Relaxed structures: Fm-3m GeTe(100) on I4/mmm BaO2(001)

4 cells of GeTe(100) on 5 of BaO2(001), with [01-1] along [120]; the film is strained by +0.8% and +0.8% in the plane and +0.1% along its normal. The learned potential PET-MAD placed the film on the substrate, for up to three pairs of terminations. DFT then relaxed up to 6 Å on each side of the interface, with the rest of the substrate held and the rest of the film rigid, and the same atoms of each slab alone.

The interface (30 Ba, 32 Ge, 60 O and 32 Te atoms), relaxed in r2SCAN+rVV10:
154
Lattice="3.7904 7.5807 0 -7.5807 3.7904 0 0 0 56" pbc="T T F"
O -3.794 3.781 6.889
O -0.004 3.781 6.889
O -3.794 7.572 6.889
O -0.004 7.572 6.889
O 3.787 7.572 6.889
Ba -1.901 1.881 7.648
Ba -5.691 5.672 7.648
Ba -1.901 5.672 7.648
Ba 1.89 5.672 7.648
Ba -1.901 9.462 7.648
O -3.797 3.783 8.383
O -0.006 3.783 8.383
O -3.797 7.573 8.383
O -0.006 7.573 8.383
O 3.784 7.573 8.383
O -1.898 1.896 10.286
O -5.688 5.687 10.286
O -1.898 5.687 10.286
O 1.892 5.687 10.286
O -1.898 9.477 10.286
Ba -3.794 3.784 11.028
Ba -0.003 3.784 11.028
Ba -3.794 7.574 11.028
Ba -0.003 7.574 11.028
Ba 3.787 7.574 11.028
O -1.895 1.895 11.765
O -5.686 5.686 11.765
O -1.895 5.686 11.765
O 1.895 5.686 11.765
O -1.895 9.476 11.765
O 0 0 13.682
O -3.79 3.79 13.682
O 0 3.79 13.682
O -3.79 7.581 13.682
O 0 7.581 13.682
Ba -1.895 1.895 14.427
Ba -5.686 5.686 14.427
Ba -1.895 5.686 14.427
Ba 1.895 5.686 14.427
Ba -1.895 9.476 14.427
O 0 0 15.172
O -3.79 3.79 15.172
O 0 3.79 15.172
O -3.79 7.581 15.172
O 0 7.581 15.172
O -1.895 1.895 17.088
O -5.686 5.686 17.088
O -1.895 5.686 17.088
O 1.895 5.686 17.088
O -1.895 9.476 17.088
Ba 0 0 17.833
Ba -3.79 3.79 17.833
Ba 0 3.79 17.833
Ba -3.79 7.581 17.833
Ba 0 7.581 17.833
O -1.895 1.895 18.578
O -5.686 5.686 18.578
O -1.895 5.686 18.578
O 1.895 5.686 18.578
O -1.895 9.476 18.578
O 0 0 20.495
O -3.79 3.79 20.495
O 0 3.79 20.495
O -3.79 7.581 20.495
O 0 7.581 20.495
Ba -1.899 1.898 21.238
Ba -5.687 5.684 21.237
Ba -1.891 5.688 21.238
Ba 1.894 5.683 21.238
Ba -1.896 9.478 21.235
O -0.014 0.009 21.973
O -3.782 3.799 21.974
O -0.005 3.783 21.974
O -3.791 7.572 21.974
O 0.007 7.585 21.975
O -1.927 1.915 23.931
O -5.686 5.665 23.899
O -1.854 5.713 23.904
O 1.892 5.658 23.887
O -1.913 9.499 23.854
Ba -3.802 3.803 24.627
Ba 0 3.788 24.627
Ba -3.783 7.577 24.616
Ba 0.007 7.593 24.634
Ba 3.776 7.579 24.616
O -1.901 9.482 25.344
O -1.892 1.896 25.424
O -5.694 5.694 25.387
O -1.903 5.689 25.392
O 1.9 5.686 25.374
Te 0.55 3.201 28.228
Te -3.248 5.089 28.2
Te 2.439 7.013 28.204
Te -1.339 8.881 28.215
Ge -2.502 2.356 28.364
Ge -6.278 4.288 28.371
Ge -0.642 6.145 28.359
Ge -4.447 8.103 28.362
Ge 0.381 3.297 31.044
Ge -3.404 5.176 31.006
Ge 2.293 7.091 31.016
Ge -1.496 8.964 31.007
Te -2.291 2.256 31.141
Te -6.08 4.148 31.128
Te -0.395 6.05 31.128
Te -4.184 7.939 31.104
Ge -2.29 2.267 34.151
Te 0.553 3.215 34.151
Ge -6.08 4.162 34.151
Te -3.237 5.11 34.151
Ge -0.395 6.058 34.151
Te 2.448 7.005 34.151
Ge -4.185 7.953 34.151
Te -1.342 8.9 34.151
Te -2.29 2.267 37.127
Ge 0.553 3.215 37.127
Te -6.08 4.162 37.127
Ge -3.237 5.11 37.127
Te -0.395 6.058 37.127
Ge 2.448 7.005 37.127
Te -4.185 7.953 37.127
Ge -1.342 8.9 37.127
Ge -2.29 2.267 40.104
Te 0.553 3.215 40.104
Ge -6.08 4.162 40.104
Te -3.237 5.11 40.104
Ge -0.395 6.058 40.104
Te 2.448 7.005 40.104
Ge -4.185 7.953 40.104
Te -1.342 8.9 40.104
Te -2.29 2.267 43.08
Ge 0.553 3.215 43.08
Te -6.08 4.162 43.08
Ge -3.237 5.11 43.08
Te -0.395 6.058 43.08
Ge 2.448 7.005 43.08
Te -4.185 7.953 43.08
Ge -1.342 8.9 43.08
Te 0.506 3.108 46.12
Te -3.284 5.004 46.12
Te 2.402 6.899 46.12
Te -1.389 8.794 46.12
Ge -2.259 2.355 46.236
Ge -6.049 4.25 46.236
Ge -0.364 6.145 46.236
Ge -4.154 8.04 46.236
Ge 0.612 3.375 48.893
Ge -3.178 5.27 48.893
Ge 2.507 7.165 48.893
Ge -1.283 9.06 48.893
Te -2.344 2.15 49.065
Te -6.134 4.045 49.065
Te -0.449 5.94 49.065
Te -4.239 7.835 49.065

The strained slab of Fm-3m GeTe(100) alone (32 Ge and 32 Te atoms), relaxed in r2SCAN+rVV10:
64
Lattice="3.7904 7.5807 0 -7.5807 3.7904 0 0 0 34.56" pbc="T T F"
Te 0.486 3.232 6.831
Te -3.304 5.127 6.831
Te 2.382 7.022 6.831
Te -1.409 8.917 6.831
Ge -2.581 2.409 7.058
Ge -6.372 4.304 7.058
Ge -0.686 6.199 7.058
Ge -4.476 8.094 7.058
Ge 0.323 3.322 9.641
Ge -3.468 5.217 9.641
Ge 2.218 7.112 9.641
Ge -1.573 9.007 9.641
Te -2.361 2.288 9.793
Te -6.152 4.183 9.793
Te -0.466 6.078 9.793
Te -4.256 7.973 9.793
Ge -2.4 2.316 12.817
Te 0.443 3.264 12.817
Ge -6.191 4.212 12.817
Te -3.348 5.159 12.817
Ge -0.505 6.107 12.817
Te 2.338 7.054 12.817
Ge -4.295 8.002 12.817
Te -1.453 8.95 12.817
Te -2.4 2.316 15.793
Ge 0.443 3.264 15.793
Te -6.191 4.212 15.793
Ge -3.348 5.159 15.793
Te -0.505 6.107 15.793
Ge 2.338 7.054 15.793
Te -4.295 8.002 15.793
Ge -1.453 8.95 15.793
Ge -2.4 2.316 18.77
Te 0.443 3.264 18.77
Ge -6.191 4.212 18.77
Te -3.348 5.159 18.77
Ge -0.505 6.107 18.77
Te 2.338 7.054 18.77
Ge -4.295 8.002 18.77
Te -1.453 8.95 18.77
Te -2.4 2.316 21.746
Ge 0.443 3.264 21.746
Te -6.191 4.212 21.746
Ge -3.348 5.159 21.746
Te -0.505 6.107 21.746
Ge 2.338 7.054 21.746
Te -4.295 8.002 21.746
Ge -1.453 8.95 21.746
Te 0.396 3.158 24.785
Te -3.394 5.053 24.785
Te 2.291 6.948 24.785
Te -1.499 8.843 24.785
Ge -2.369 2.404 24.902
Ge -6.159 4.299 24.902
Ge -0.474 6.194 24.902
Ge -4.264 8.089 24.902
Ge 0.502 3.424 27.559
Ge -3.288 5.319 27.559
Ge 2.397 7.214 27.559
Ge -1.393 9.11 27.559
Te -2.454 2.199 27.73
Te -6.245 4.094 27.73
Te -0.559 5.989 27.73
Te -4.349 7.884 27.73
